Relaxed surfaces of Ca4HfTi3Si4O20 (P-1)

Miller indices refer to the conventional cell with roughly a = 5.4 Å, b = 11.0 Å, c = 7.1 Å, alpha = 104.4°, beta = 103.6°, gamma = 105.8°. A slab's termination, or an adsorbate's site, needn't be the most stable one. Unless it was free, the lattice is the bulk crystal's, which may come from another functional.

A (120) slab (16 Ca, 4 Hf, 80 O, 16 Si and 12 Ti atoms), relaxed in r2SCAN:
128
Lattice="7.1212 0 0 -0.1842 17.4986 0 0 0 26.3982" pbc="T T F"
O 2.386 0.511 7.666
O 2.15 9.328 7.717
O 5.523 16.757 7.66
O 5.661 8.126 7.801
O 0.761 6.389 8.118
O 4.205 11.211 8.128
O 4.374 2.43 8.189
O 6.614 3.749 8.217
O 3.252 4.985 8.195
O 0.595 14.976 8.153
O 6.558 12.514 8.349
O 2.988 13.668 8.33
Ca 6.551 1.316 8.446
Ca 3.358 7.45 8.401
Ca 3.227 16.099 8.4
Ca 6.803 10.111 8.502
Si 6.387 15.833 8.643
Si 3.056 1.537 8.665
Hf 1.301 4.539 8.708
Si 6.554 7.16 8.71
Si 2.901 10.352 8.675
Ti 4.852 4.187 8.782
Ti 4.758 12.881 8.78
Ti 1.196 13.312 8.79
O 1.946 2.612 9.249
O 5.539 6.011 9.343
O 1.766 11.407 9.26
O 5.306 14.757 9.304
O -0.124 16.9 9.735
O 3.76 0.596 9.846
O 0.06 8.162 9.868
O 3.579 9.404 9.858
O 4.596 3.799 10.598
O 1.171 4.94 10.625
O 4.535 12.441 10.559
O 1.041 13.68 10.589
O 6.498 1.928 10.972
O 2.929 6.913 10.994
O 6.461 10.587 11.028
O 2.785 15.673 10.968
Ti 3.531 0.002 11.616
Ti 3.495 8.728 11.626
Hf 7.083 0.014 11.659
O 1.833 0.718 11.736
Si 5.339 2.802 11.71
Ca 1.964 2.936 11.725
Ca 5.245 5.895 11.734
Si 1.766 6.024 11.728
O 5.226 8.15 11.729
Ti -0.052 8.761 11.657
Si 5.256 11.456 11.692
Ca 1.722 11.625 11.705
Ca 4.913 14.567 11.714
Si 1.668 14.736 11.705
O 1.667 9.372 11.752
O 5.04 16.793 11.81
O 4.164 1.861 12.336
O 0.507 6.895 12.292
O 4.043 10.574 12.333
O 0.452 15.619 12.314
O 5.875 12.548 12.717
O 2.436 13.748 12.743
O 5.971 3.848 12.774
O 2.462 5.045 12.824
O 3.202 8.109 13.574
O 6.814 9.306 13.624
O 6.91 0.605 13.681
O 3.044 16.904 13.655
O 1.62 2.58 14.065
O 5.157 6.259 14.107
O 1.5 11.293 14.063
O 5.027 15.033 14.084
O 3.997 3.782 14.646
O 0.44 13.859 14.588
Ca 3.942 1.529 14.694
Si 0.408 1.697 14.706
Ti 5.716 4.393 14.741
O 0.438 5.004 14.669
Si 3.897 7.13 14.67
Ca 0.418 7.259 14.664
Ca 3.7 10.218 14.673
Si 0.324 10.352 14.689
O 3.83 12.436 14.663
Hf 5.701 13.14 14.739
Si 3.812 15.917 14.694
Ca 0.566 16.086 14.684
Ti 2.168 4.426 14.772
Ti 2.133 13.152 14.782
O 6.324 2.566 15.37
O 2.734 6.241 15.404
O 6.287 11.226 15.427
O 2.694 14.979 15.43
O 1.128 0.713 15.839
O 4.493 8.214 15.773
O 1.067 9.355 15.8
O 4.439 16.972 15.809
O 2.085 3.75 16.54
O 5.604 4.992 16.53
O 1.904 12.558 16.552
O 5.603 13.752 16.663
O 3.898 1.746 17.138
O 0.125 7.143 17.055
O 3.718 10.542 17.149
O 0.173 15.895 17.094
Ti 0.906 0.273 17.619
Ti 0.811 8.967 17.617
Ti 4.284 17.34 17.608
Si 2.763 2.802 17.723
Si 6.231 5.994 17.688
Hf 4.362 8.615 17.69
Si 2.608 11.617 17.733
Si 6.214 14.82 17.755
Ca 5.982 3.043 17.896
O 6.227 0.64 18.049
Ca 2.306 5.704 17.998
Ca 6.233 11.838 17.952
Ca 2.252 14.553 17.998
O 2.491 16.985 18.069
O 2.411 8.169 18.203
O 6.171 9.405 18.182
O 1.29 10.724 18.209
O 4.885 15.677 18.245
O 1.458 1.943 18.27
O 4.903 6.765 18.28
O 0.003 5.028 18.597
O 3.513 3.826 18.681
O 3.278 12.643 18.732
O -0.044 13.896 18.738

A (110) slab (12 Ca, 3 Hf, 60 O, 12 Si and 9 Ti atoms), relaxed in r2SCAN with the first 38 atoms held:
96
Lattice="7.1212 0 0 -1.4576 13.4969 0 0 0 28.693" pbc="T T F"
Ca 5.234 5.734 12.048
Si 1.73 5.846 12.03
O 6.503 1.722 12.306
O 0.498 6.866 12.384
Si 5.311 2.755 12.719
Ca 1.982 2.858 12.699
O -0.242 9.485 13.119
O 1.506 11.551 13.13
O 1.866 0.68 13.161
Hf 0 0 13.346
Ti 3.561 0 13.346
O 2.431 5.163 13.344
O 3.232 8.334 13.348
O 3.797 12.817 13.532
O 4.158 1.946 13.562
O 5.906 4.012 13.573
Ca 3.682 10.639 13.994
Si 0.352 10.742 13.973
O 5.166 6.631 14.308
O -0.839 11.775 14.386
Ca 0.429 7.763 14.644
Si 3.934 7.651 14.662
O 1.641 3.039 15.092
O 6.971 1.003 15.155
O 0.416 5.553 15.151
Ti 2.195 4.97 15.306
Ti 5.756 4.97 15.306
O 1.087 10.044 15.263
O 1.845 13.392 15.349
O 3.974 4.386 15.461
O 2.749 6.901 15.519
O 4.541 8.937 15.456
Si 0.456 2.289 15.949
Ca 3.961 2.177 15.967
O 3.772 11.662 16.226
O 6.346 3.308 16.303
Si 2.581 12.694 16.639
Ca -0.749 12.798 16.618
O 5.446 6.727 7.743
O 0.781 5.393 8.381
Ca 3.558 6.249 8.716
O 3.275 4.002 8.843
Si -0.585 6.246 8.788
O 6.657 2.782 9.086
O 4.358 1.526 9.382
Hf 1.29 3.734 9.411
O 0.735 13.177 9.358
O 4.459 11.9 9.526
Ti 4.893 3.31 9.563
O 0.06 7.455 9.692
Ca 6.925 0.427 9.763
O 5.606 5.218 9.764
Si 3.044 0.812 10.095
O 1.97 2.03 10.423
O -0.629 10.214 10.455
Ca 1.599 11.423 10.639
Si 5.196 11.204 10.747
O 1.793 9.092 10.916
O 2.932 6.548 11.14
Ti -0.071 8.55 11.145
O 1.153 4.548 11.198
O 5.154 7.939 11.246
O 3.718 0.103 11.417
O 4.572 3.433 11.419
Ti 3.454 8.531 11.549
O 4.067 10.356 11.638
O -1.261 12.441 11.605
O 5.591 5.955 16.948
O 0.182 8.105 16.949
Ti 0.846 9.91 17.082
O 1.202 1.626 17.248
O 2.051 4.766 17.223
O 4.633 0.463 17.504
Hf 4.358 9.908 17.489
O -0.794 10.577 17.451
O 1.397 11.933 17.492
Si 6.224 7.186 17.837
O 2.391 9.328 17.878
Ca 2.334 6.964 18.151
O 4.958 8.139 18.229
O 3.868 2.941 18.264
Si 2.744 4.119 18.573
Ca 5.932 4.427 18.735
O -1.183 13.258 18.86
O -0.013 6.471 18.959
Ti 0.901 1.659 19.081
O 4.228 11.12 19.053
Ti 4.495 1.247 19.181
O 1.438 3.423 19.321
O 3.533 5.31 19.277
O 6.193 2.131 19.418
O 2.628 0.99 19.691
Ca 0.811 12.264 19.92
Si 4.94 12.328 19.869
O 3.602 13.291 20.2
O -1.105 11.907 20.957
